Relaxed structures from a DFT study of these cases:
- an O vacancy near the interface of amorphous HfO2 on amorphous InGaZn4O7
- an O vacancy with added H near the interface of amorphous HfO2 on amorphous InGaZn4O7

They can include metastable forms and reference structures, such as a clean host or a free molecule. Learned potentials proposed many of the starting structures, and made any amorphous part.

A periodic cell (Ga11HHf40In11O156Zn44, charge +2, net moment 1 μB), relaxed in r2SCAN:
263
Lattice="11 0 0 0 11 0 0 0 26.5684" pbc="T T T"
O 4.399 8.584 0.192
O 10.873 7.052 0.472
O 2.918 6.484 0.666
In 1.418 2.527 0.828
Zn 7.275 7.038 0.905
O 6.906 8.951 0.931
Zn 0.033 10.856 1.16
O 6.145 5.54 1.32
Zn 6.015 1.794 1.357
O 1.308 4.482 1.49
Zn 2.831 8.434 1.47
O 5.256 10.925 1.538
O 1.167 9.378 1.645
In 8.094 10.555 1.639
Zn 4.41 6.082 1.964
O 10.83 1.651 2.061
Zn 10.729 8.029 2.173
Zn 3.608 0.328 2.307
O 7.759 1.473 2.427
O 2.582 1.866 2.48
O 5.4 3.209 2.543
O 8.668 7.226 2.472
Zn 5.603 9.106 2.52
O 8.892 4.178 2.692
Zn 6.899 4.373 2.714
Ga 9.272 2.412 2.839
O 4.21 7.865 2.877
H 8.211 7.967 2.894
Zn 1.522 5.215 3.218
O 3.493 5.466 3.62
O 0.18 6.587 3.633
O 7.104 9.889 3.625
Zn 0.971 1.933 3.749
In 3.776 3.274 3.752
O 10.232 9.209 3.993
In 9.092 5.769 4.111
O 4.054 10.625 4.061
Zn 5.888 0.277 4.392
O 1.769 3.581 4.446
O 9.985 1.937 4.556
O 7.114 4.966 4.607
Ga 3.627 7.087 4.647
O 2.209 8.422 4.606
Zn 10.248 0.003 4.763
Ga 0.426 8.012 4.818
O 5.089 2.109 5.024
Zn 8.259 9.046 4.951
O 1.315 0.369 5.108
Ga 2.769 10.089 5.201
Zn 6.415 3.431 5.486
O 8.329 7.258 5.601
O 5.097 7.458 5.693
O 10.095 5.04 5.843
Zn 1.1 4.765 5.931
Zn 9.612 3.151 6.146
Zn 6.541 6.2 6.104
O 2.444 6.165 6.24
O 8.958 10.464 6.171
O 6.09 10.9 6.372
O 0.123 7.959 6.611
Ga 1.231 1.445 6.658
O 7.815 2.504 6.742
Zn 4.726 1.356 6.762
Zn 5.377 9.046 6.769
O 0.517 3.096 6.924
O 5.366 4.549 6.862
O 3.346 9.555 6.903
Ga 7.735 0.604 6.987
In 9.48 6.636 7.339
O 2.897 1.188 7.394
Zn 3.74 5.352 7.498
Zn 10.37 9.627 7.481
Zn 2.023 7.717 7.579
O 0.076 0.448 7.69
O 7.625 5.615 7.929
O 6.374 8.409 8.347
In 6.591 3.724 8.427
O 5.268 2.065 8.495
Ga 2.694 10.53 8.475
Zn 0.676 3.943 8.743
O 10.69 5.604 8.722
O 9.42 8.441 8.747
O 7.733 0.349 8.779
O 3.491 6.973 8.844
O 1.391 9.217 8.757
O 2.64 4.209 8.876
Zn 3.35 2.419 9.209
Ga 0.252 0.996 9.454
Zn 4.664 8.412 9.468
In 6.765 6.524 9.609
O 4.206 10.3 9.603
Zn 5.742 0.626 9.681
O 2.06 0.841 9.825
O 10.701 2.668 9.829
In 7.738 9.411 9.801
O 5.362 4.957 10.002
Zn 8.277 1.424 10.437
O 7.381 3.191 10.402
In 10.975 8.999 10.358
O 10.123 10.929 10.379
In 3.299 5.565 10.453
Ga 10.31 5.965 10.462
O 8.457 6.171 10.864
O 6.075 8.053 10.861
O 4.114 2.131 11.025
O 0.606 7.144 11.011
O 6.921 0.03 11.107
Zn 5.588 3.417 11.359
In 3.325 0.022 11.532
O 8.967 8.909 11.498
Zn 8.437 4.326 11.64
O 10.433 4.606 11.726
Zn 10.787 2.682 11.791
O 1.583 9.82 11.897
O 2.307 4.617 12.072
O 3.728 6.93 12.076
Zn 2.089 7.987 12.161
Zn 9.418 10.684 12.242
O 9.093 1.652 12.283
Zn 2.763 2.692 12.397
Zn 8.307 7.43 12.541
Ga 5.176 7.984 12.579
O 4.706 9.774 12.584
Zn 6.376 10.806 12.947
O 1.027 1.852 12.98
Zn 0.583 5.462 13.077
O 5.142 4.039 13.16
O 3.701 0.977 13.445
O 6.557 7.042 13.4
O 8.184 4.133 13.557
Zn 3.487 5.135 13.625
O 1.386 7.141 13.743
Zn 1.034 10.91 13.696
O 6.538 1.637 13.78
Ga 8.264 2.3 13.853
O 9.546 6.684 13.869
O 10.21 10.003 13.862
Zn 6.481 5.108 13.963
Zn 10.739 8.149 14.298
O 7.154 9.591 14.269
O 2.959 3.236 14.401
O 10.937 4.286 14.634
Zn 4.073 10.284 14.591
Hf 4.804 2.249 14.679
O 4.516 8.216 14.695
O 2.174 9.758 14.867
Hf 1.151 2.724 15.004
O 9.293 1.524 15.163
Hf 9.273 5.272 15.322
O 3.085 5.778 15.444
Hf 2.568 7.735 15.382
Hf 8.731 10.338 15.355
Hf 6.505 7.845 15.505
O 0.966 0.893 15.63
O 7.255 5.899 15.604
O 4.758 0.685 16.003
O 5.099 3.777 16.034
O 0.63 7.943 16.12
O 8.457 8.347 16.094
O 8.193 3.765 16.22
O 7.529 0.45 16.554
O 10.236 10.004 16.601
O 1.852 3.328 16.837
Hf 1.294 10.273 16.853
O 5.344 6.526 16.997
O 5.864 9.079 17.001
Hf 3.393 4.666 17.13
O 9.798 6.014 17.12
Hf 8.736 2.065 17.191
O 2.882 8.745 17.168
Hf 6.586 4.69 17.354
Hf 10.078 8.024 17.421
Hf 5.824 0.045 17.658
O 1.931 0.663 18.11
O 10.243 3.491 18.052
Hf 4.459 7.903 18.156
O 10.121 1.009 18.301
O 7.227 2.808 18.303
O 2.982 6.217 18.394
Hf 0.897 2.276 18.518
O 4.877 4.228 18.506
O 0.321 9.349 18.605
O 7.66 5.793 18.737
O 8.747 8.614 18.912
O 7.439 0.196 19.022
O 4.685 9.849 18.957
O 5.079 1.446 19.221
Hf 9.544 5.074 19.167
O 2.286 3.75 19.277
O 0.284 6.779 19.327
Hf 9.326 10.566 19.544
O 5.59 7.37 19.813
Hf 4.17 3.175 20.081
Hf 1.813 5.609 20.124
Hf 7.632 7.617 20.247
Hf 7.168 1.919 20.273
Hf 1.016 8.708 20.339
O 8.609 3.576 20.374
O 0.578 1.938 20.521
O 2.362 10.232 20.644
Hf 4.325 10.904 20.572
O 10.897 4.615 20.743
O 8.932 1.056 20.844
O 2.661 7.511 20.782
O 8.943 6.342 20.916
O 10.825 10.27 21.026
O 5.881 3.329 21.122
O 3.302 1.608 21.181
O 3.593 4.958 21.225
O 8.318 9.455 21.301
O 6.13 0.459 21.455
Hf 9.953 2.671 21.567
Hf 4.664 7.261 21.644
Hf 1.539 0.683 21.839
O 4.697 9.354 21.88
O 10.964 7.862 22.003
O 6.674 7.887 22.131
O 1.402 5.794 22.325
Hf 10.191 5.814 22.426
O 7.867 2.443 22.715
O 5.731 5.781 22.673
Hf 6.593 9.943 22.674
Hf 9.892 9.777 22.836
O 1.722 3.111 22.928
O 10.793 1.072 22.966
Hf 6.523 3.948 22.979
O 1.351 9.671 23.068
O 10.301 3.852 23.221
Hf 2.94 4.544 23.152
Hf 1.606 7.618 23.344
O 8.252 5.359 23.418
O 3.617 7.26 23.388
O 4.604 3.358 23.643
O 8.877 8.064 23.628
O 8.268 10.756 23.602
O 2.333 0.86 23.811
Hf 7.047 6.956 24.011
O 5.699 0.513 24.309
O 0.026 6.588 24.387
Hf 0.498 2.417 24.474
O 6.095 8.816 24.529
Hf 7.772 1.423 24.647
Hf 4.019 1.772 24.876
Zn 9.105 4.069 24.901
O 2.501 5.593 24.864
O 10.603 9.624 24.932
O 7.143 3.482 25.004
Hf 1.728 10.342 25.029
O 9.536 2.032 25.154
O 2.114 8.337 25.223
O 5.57 6.063 25.277
Hf 9.863 7.831 25.425
Hf 3.895 7.128 25.489
O 2.347 2.837 25.557
O 10.985 4.054 25.764
O 8.166 6.857 25.803
O 3.596 10.919 25.835
Hf 5.574 10.139 26.053
O 0.796 0.794 26.162
Zn 5.843 4.333 26.262
O 7.269 0.404 26.392
O 5.024 2.547 26.409
Hf 1.11 5.603 26.394

A periodic cell (Ga11HHf40In11O156Zn44, charge +3), relaxed in r2SCAN:
263
Lattice="11 0 0 0 11 0 0 0 26.5684" pbc="T T T"
O 4.735 8.568 0.001
Zn 9.752 0.594 0.099
O 9.522 9.534 0.393
O 0.012 7.153 0.515
O 3.111 6.449 0.62
H 8.499 9.432 0.576
In 1.202 2.477 0.861
Zn 7.671 6.553 0.923
O 7.049 9.35 0.94
O 2.224 9.834 1.04
Zn 4.798 2.142 1.239
O 6.276 5.32 1.182
O 5.132 0.295 1.487
O 1.371 4.473 1.486
Zn 3.378 8.359 1.452
O 10.404 1.68 1.739
In 7.194 0.22 1.935
Zn 4.426 5.643 1.959
Zn 10.092 8.027 2.108
Zn 3.259 10.991 2.191
O 4.819 3.629 2.396
O 2.416 1.791 2.482
Zn 6.413 8.395 2.549
Zn 6.812 4.058 2.639
O 8.922 4.369 2.556
O 8.244 7.337 2.589
O 7.472 2.054 2.782
Ga 9.236 2.608 2.817
O 4.641 7.654 2.788
Zn 1.322 5.265 3.224
O 10.947 6.582 3.56
Zn 0.881 1.848 3.73
O 3.262 5.54 3.671
O 6.98 9.994 3.701
O 10.204 9.2 3.819
In 3.5 3.296 3.9
O 3.811 10.588 4
In 8.869 5.82 4.073
O 9.983 1.937 4.443
O 1.516 3.587 4.437
Ga 3.738 7.172 4.421
O 2.19 8.341 4.446
Zn 5.564 0.128 4.451
O 6.94 4.872 4.491
Zn 10.131 10.976 4.624
Ga 0.375 7.971 4.69
Zn 8.243 8.97 4.798
O 4.907 2.107 4.96
O 1.159 0.289 5.11
Ga 2.614 10.015 5.199
Zn 6.32 3.35 5.439
O 8.168 7.243 5.606
O 5 7.416 5.709
O 9.902 5.005 5.803
Zn 0.885 4.739 5.965
Zn 9.494 3.107 6.097
Zn 6.432 6.118 6.071
O 8.875 10.446 6.055
O 5.936 10.883 6.399
O 2.161 6.057 6.458
O 10.993 7.997 6.475
Ga 1.096 1.381 6.656
Zn 4.604 1.383 6.743
O 7.709 2.439 6.662
O 5.269 4.5 6.827
Zn 5.281 8.999 6.787
Ga 7.633 0.542 6.904
O 0.352 3.02 6.932
O 3.246 9.498 6.864
In 9.4 6.603 7.285
O 2.784 1.142 7.35
Zn 10.228 9.608 7.378
Zn 3.628 5.298 7.452
Zn 1.885 7.608 7.619
O 0.003 0.363 7.723
O 7.551 5.56 7.895
O 6.327 8.368 8.33
In 6.513 3.692 8.396
Ga 2.638 10.463 8.442
O 5.19 2.038 8.479
O 7.697 0.298 8.707
Zn 0.618 3.912 8.726
O 10.617 5.578 8.696
O 9.361 8.408 8.698
O 1.373 9.118 8.77
O 2.577 4.142 8.89
O 3.473 6.922 8.871
Zn 3.281 2.365 9.215
Ga 0.23 0.948 9.466
Zn 4.623 8.364 9.458
O 4.195 10.265 9.537
Zn 5.758 0.552 9.56
In 6.727 6.475 9.583
O 2.042 0.774 9.802
In 7.69 9.366 9.772
O 10.731 2.625 9.885
O 5.34 4.9 9.982
In 10.891 8.934 10.284
Zn 8.277 1.395 10.391
O 7.37 3.148 10.362
In 3.285 5.496 10.424
Ga 10.27 5.909 10.447
O 10.092 10.88 10.376
O 6.072 8.014 10.842
O 8.416 6.124 10.854
O 4.054 2.124 11.035
O 0.551 7.113 11.012
O 6.915 0.016 11.056
Zn 5.587 3.362 11.327
In 3.38 0.025 11.482
O 8.921 8.867 11.476
Zn 8.413 4.277 11.63
O 10.422 4.581 11.742
Zn 10.82 2.66 11.847
O 1.636 9.825 11.873
O 2.284 4.602 12.078
O 3.735 6.895 12.073
Zn 2.099 7.972 12.057
Zn 9.356 10.649 12.209
O 9.106 1.642 12.251
Zn 2.777 2.689 12.462
Zn 8.263 7.38 12.52
Ga 5.177 7.983 12.541
O 4.721 9.767 12.529
Zn 6.382 10.794 12.905
Zn 0.602 5.527 13.035
O 1.027 1.829 13.14
O 5.171 4.036 13.106
O 3.758 0.986 13.444
O 6.506 7.039 13.438
Zn 3.557 5.207 13.512
Zn 1.059 10.841 13.534
O 8.204 4.141 13.569
O 6.578 1.626 13.736
O 1.395 7.256 13.701
Ga 8.296 2.304 13.819
O 9.558 6.706 13.833
O 10.229 10.04 13.823
Zn 6.48 5.07 14.045
Zn 10.728 8.185 14.257
O 7.176 9.617 14.255
O 3.032 3.264 14.442
Zn 4.083 10.362 14.622
Hf 4.877 2.269 14.652
O 0.031 4.372 14.654
O 4.502 8.376 14.732
O 2.109 10.006 14.985
O 9.336 1.535 15.122
Hf 1.201 2.816 15.068
Hf 9.332 5.322 15.316
O 3.179 5.928 15.293
Hf 2.559 7.855 15.345
Hf 8.756 10.379 15.327
Hf 6.516 7.886 15.501
O 7.33 5.955 15.629
O 5.304 3.877 15.9
O 4.815 0.759 16.033
O 0.639 7.962 16.082
O 8.483 8.395 16.073
O 8.31 3.806 16.226
O 0.871 1.297 16.265
O 7.585 0.487 16.548
O 10.284 10.066 16.569
O 2.019 3.532 16.841
Hf 3.59 4.799 16.926
O 5.353 6.545 16.968
O 5.889 9.094 17.026
Hf 1.324 10.381 16.976
O 9.861 6.065 17.126
Hf 8.858 2.079 17.158
O 2.878 8.786 17.189
Hf 6.71 4.711 17.354
Hf 10.095 8.087 17.366
Hf 5.891 0.058 17.666
O 10.358 3.522 18.027
Hf 4.461 7.923 18.177
O 10.189 1.036 18.337
O 7.332 2.821 18.269
O 3.036 6.191 18.276
O 2.095 0.571 18.386
Hf 1.048 2.276 18.354
O 4.966 4.23 18.4
O 0.332 9.384 18.619
O 7.756 5.831 18.765
O 8.788 8.647 18.875
O 7.524 0.193 19.011
O 4.703 9.867 18.985
Hf 9.669 5.09 19.142
O 5.168 1.453 19.199
O 2.352 3.7 19.321
O 0.434 6.832 19.377
Hf 9.43 10.58 19.529
O 5.697 7.392 19.767
Hf 4.263 3.195 19.982
Hf 1.97 5.611 20.015
Hf 7.262 1.937 20.226
Hf 7.731 7.59 20.183
O 8.694 3.624 20.324
Hf 1.183 8.7 20.299
O 0.66 2.024 20.462
O 2.91 7.55 20.498
Hf 4.415 10.92 20.607
O 10.996 4.631 20.719
O 9.021 1.07 20.832
O 9.136 6.425 20.898
O 5.982 3.378 21.027
O 2.492 10.166 21.016
O 0.019 10.342 21.013
O 3.696 4.982 21.144
O 3.438 1.65 21.19
O 8.491 9.502 21.282
O 6.224 0.492 21.414
Hf 10.039 2.7 21.496
Hf 4.782 7.366 21.603
Hf 1.639 0.843 21.771
O 4.838 9.39 21.937
O 6.837 7.962 22.069
O 0.268 8.056 22.056
O 1.498 5.837 22.294
Hf 10.337 5.784 22.387
O 5.907 5.878 22.533
O 7.962 2.506 22.621
Hf 6.76 9.997 22.64
Hf 9.967 9.897 22.737
Hf 6.644 4.061 22.839
O 10.881 1.119 22.904
O 2.063 3.03 23.099
Hf 3.112 4.68 23.08
O 10.467 3.837 23.183
O 3.645 7.081 23.289
O 8.44 5.446 23.354
O 4.761 3.484 23.531
Hf 1.595 7.541 23.533
O 8.418 10.861 23.594
O 9.018 8.229 23.679
O 2.296 0.555 23.81
Hf 7.245 7.048 23.951
O 5.874 0.578 24.201
O 0.278 9.388 24.404
Hf 7.732 1.556 24.521
Hf 0.6 2.333 24.472
O 0.086 6.566 24.464
O 6.349 8.928 24.461
Hf 3.943 1.828 24.586
O 7.318 3.598 24.867
Zn 9.27 4.129 24.857
O 2.531 5.6 24.859
O 5.77 6.112 25.118
O 2.479 8.416 25.121
O 9.582 1.997 25.162
Hf 4.064 7.079 25.448
Hf 9.984 8.062 25.495
Hf 2.015 10.34 25.604
O 3.887 0.079 25.743
O 2.37 2.607 25.654
O 0.086 4.019 25.768
O 8.349 6.931 25.791
Hf 5.777 10.214 25.989
O 0.645 0.781 26.059
O 5.017 2.698 26.052
Zn 5.981 4.361 26.069
O 7.517 0.62 26.384
Hf 1.176 5.619 26.437

A periodic cell (Ga11HHf40In11O156Zn44, charge +1), relaxed in r2SCAN:
263
Lattice="11 0 0 0 11 0 0 0 26.5684" pbc="T T T"
O 4.674 8.521 0.072
Zn 10.007 0.796 0.293
O 0.026 7.237 0.518
O 3.075 6.429 0.568
In 1.453 2.598 0.832
O 6.995 9.139 1.003
O 2.108 9.897 1.005
Zn 7.373 7.195 1.07
O 6.234 5.605 1.193
Zn 5.704 1.923 1.446
Zn 3.095 8.321 1.368
O 5.183 0.019 1.535
O 1.401 4.569 1.464
O 10.629 1.952 1.813
Zn 4.414 5.722 1.959
Zn 3.285 0.046 2.093
In 8.091 10.71 2.092
Zn 10.252 7.746 2.245
O 4.996 3.573 2.346
O 2.474 1.796 2.471
O 7.403 1.815 2.496
Zn 5.605 9.132 2.47
Zn 6.8 4.343 2.632
O 8.796 4.293 2.593
Ga 9.1 2.518 2.761
O 8.428 7.309 2.754
O 4.348 7.73 2.766
Zn 1.416 5.166 3.272
Zn 0.791 1.838 3.631
O 3.356 5.464 3.674
O 0.054 6.443 3.681
In 3.573 3.204 3.76
O 6.865 9.911 3.757
O 10.297 9.045 3.871
O 3.857 10.56 3.939
In 8.919 5.721 4.131
Zn 5.621 0.255 4.381
O 9.866 1.93 4.415
O 1.585 3.497 4.432
Ga 3.693 7.138 4.45
Zn 8.2 8.675 4.442
Zn 9.926 10.916 4.372
O 2.187 8.312 4.52
O 6.939 4.894 4.552
Ga 0.415 7.88 4.807
O 1.157 0.287 5.023
O 4.936 2.093 4.955
Ga 2.621 10.038 5.133
Zn 6.301 3.366 5.451
O 8.193 7.182 5.667
O 4.983 7.396 5.707
Zn 0.909 4.629 5.948
O 9.923 4.935 5.859
O 8.863 10.446 5.987
Zn 9.472 3.033 6.065
Zn 6.441 6.139 6.087
O 2.154 6 6.438
O 5.912 10.891 6.389
Ga 1.083 1.305 6.584
O 0.025 7.928 6.588
Zn 4.583 1.352 6.735
O 7.676 2.421 6.686
Zn 5.293 9.018 6.712
O 3.238 9.537 6.829
Ga 7.628 0.5 6.858
O 0.325 2.927 6.935
O 5.284 4.495 6.859
In 9.409 6.549 7.313
Zn 10.096 9.581 7.251
O 2.769 1.162 7.35
Zn 3.625 5.258 7.435
Zn 1.874 7.553 7.637
O 0.125 0.206 7.724
O 7.573 5.512 7.948
O 6.309 8.344 8.3
In 6.534 3.646 8.393
Ga 2.623 10.448 8.415
O 5.176 2.024 8.483
O 7.703 0.267 8.68
Zn 0.601 3.861 8.704
O 10.63 5.546 8.733
O 9.342 8.401 8.688
O 2.555 4.117 8.898
O 3.495 6.861 8.851
O 1.508 9.018 8.893
Zn 3.269 2.337 9.195
Ga 0.24 0.904 9.433
Zn 4.599 8.353 9.39
Zn 5.767 0.516 9.51
O 4.201 10.256 9.521
In 6.703 6.447 9.581
O 2.045 0.752 9.806
In 7.665 9.34 9.75
O 10.703 2.571 9.867
O 5.337 4.868 10.013
In 10.869 8.899 10.211
Zn 8.286 1.358 10.376
O 7.368 3.108 10.376
In 3.287 5.464 10.422
O 10.105 10.854 10.374
Ga 10.254 5.878 10.473
O 6.048 7.998 10.813
O 8.399 6.098 10.873
O 6.906 0.001 11.04
O 4.027 2.122 11.044
O 0.495 7.11 11.062
Zn 5.577 3.328 11.331
In 3.39 0.009 11.466
O 8.894 8.852 11.463
Zn 8.397 4.247 11.631
Zn 10.808 2.617 11.829
O 10.412 4.54 11.755
O 1.659 9.834 11.913
Zn 2.075 7.971 12.049
O 2.273 4.598 12.089
O 3.717 6.886 12.073
Zn 9.365 10.611 12.2
O 9.099 1.607 12.259
Zn 2.759 2.675 12.465
Zn 8.256 7.369 12.517
Ga 5.171 7.97 12.503
O 4.727 9.754 12.536
Zn 6.388 10.787 12.895
Zn 0.597 5.519 13.034
O 5.166 4.029 13.116
O 1.014 1.825 13.152
O 6.489 7.047 13.437
O 3.765 0.976 13.453
Zn 3.547 5.202 13.521
Zn 1.061 10.834 13.541
O 8.194 4.126 13.573
O 6.572 1.617 13.742
O 1.396 7.251 13.711
Ga 8.293 2.288 13.821
O 9.548 6.702 13.836
O 10.222 10.03 13.834
Zn 6.473 5.073 14.043
Zn 10.725 8.175 14.265
O 7.172 9.623 14.269
O 3.02 3.255 14.441
Zn 4.078 10.361 14.623
Hf 4.871 2.271 14.657
O 0.023 4.375 14.665
O 4.492 8.387 14.767
O 2.103 10.008 15.005
O 9.33 1.537 15.137
Hf 1.191 2.816 15.078
Hf 9.318 5.318 15.318
O 3.176 5.925 15.307
Hf 8.756 10.376 15.343
Hf 2.554 7.855 15.357
Hf 6.505 7.898 15.511
O 7.314 5.959 15.624
O 5.282 3.877 15.919
O 4.811 0.77 16.047
O 0.633 7.951 16.092
O 8.477 8.395 16.088
O 8.294 3.808 16.232
O 0.863 1.299 16.272
O 7.581 0.488 16.561
O 10.285 10.058 16.579
O 2.012 3.535 16.848
Hf 3.579 4.806 16.953
O 5.35 6.559 16.981
O 5.89 9.107 17.043
Hf 1.319 10.386 16.988
O 9.845 6.063 17.119
Hf 8.841 2.087 17.179
O 2.869 8.792 17.203
Hf 6.704 4.725 17.368
Hf 10.1 8.077 17.391
Hf 5.883 0.076 17.684
O 10.346 3.531 18.039
Hf 4.457 7.937 18.193
O 10.177 1.04 18.342
O 7.322 2.836 18.286
O 3.034 6.207 18.293
O 2.085 0.583 18.395
Hf 1.033 2.287 18.378
O 4.964 4.254 18.421
O 0.335 9.386 18.63
O 7.752 5.834 18.762
O 8.785 8.659 18.884
O 7.513 0.217 19.027
O 4.678 9.894 18.985
O 5.164 1.478 19.209
Hf 9.657 5.109 19.158
O 2.34 3.727 19.329
O 0.395 6.818 19.335
Hf 9.412 10.593 19.548
O 5.703 7.434 19.779
Hf 4.26 3.225 20.009
Hf 1.936 5.628 20.04
Hf 7.726 7.643 20.236
Hf 7.247 1.958 20.264
O 8.688 3.63 20.336
Hf 1.18 8.736 20.32
O 0.63 2.032 20.463
O 2.893 7.566 20.501
Hf 4.398 10.941 20.615
O 10.979 4.654 20.743
O 9.006 1.083 20.858
O 9.101 6.428 20.919
O 10.998 10.362 21.019
O 5.962 3.386 21.079
O 2.47 10.201 21.056
O 3.426 1.68 21.168
O 3.671 4.988 21.181
O 8.466 9.502 21.272
O 6.205 0.506 21.426
Hf 10.022 2.721 21.527
Hf 4.776 7.358 21.619
Hf 1.642 0.908 21.816
O 4.823 9.406 21.921
O 0.241 8.03 22.012
O 6.814 7.99 22.117
O 1.492 5.866 22.293
Hf 10.315 5.822 22.416
O 5.918 5.873 22.495
O 7.943 2.532 22.66
Hf 9.955 9.918 22.737
Hf 6.698 10.028 22.7
O 10.867 1.143 22.936
O 1.893 3.053 22.92
Hf 6.617 4.065 22.923
Hf 3.023 4.611 23.093
O 10.414 3.871 23.207
O 3.655 7.198 23.302
O 8.421 5.469 23.413
Hf 1.598 7.59 23.534
O 4.718 3.479 23.591
O 8.398 10.881 23.577
O 9.027 8.229 23.652
O 2.341 0.657 23.834
Hf 7.226 7.068 23.994
O 5.858 0.59 24.188
O 0.389 9.394 24.249
Hf 0.624 2.39 24.472
O 0.078 6.595 24.455
O 6.297 8.918 24.505
Hf 7.747 1.522 24.612
Hf 4.113 1.829 24.769
O 2.51 5.652 24.8
O 7.323 3.586 24.942
Zn 9.257 4.133 24.896
O 5.75 6.046 25.076
O 9.601 1.995 25.244
O 2.44 8.39 25.193
Hf 4.08 7.088 25.431
O 2.474 2.821 25.534
Hf 9.937 8.055 25.479
Hf 2.005 10.362 25.55
O 0.109 4.068 25.74
O 3.878 0.05 25.796
O 8.289 7.045 25.853
O 0.816 0.939 26.075
Hf 5.777 10.193 26.137
O 5.209 2.584 26.239
Zn 6.045 4.392 26.221
H 8.635 10.128 26.207
O 7.454 0.439 26.329
O 9.582 9.877 26.336
Hf 1.175 5.679 26.399
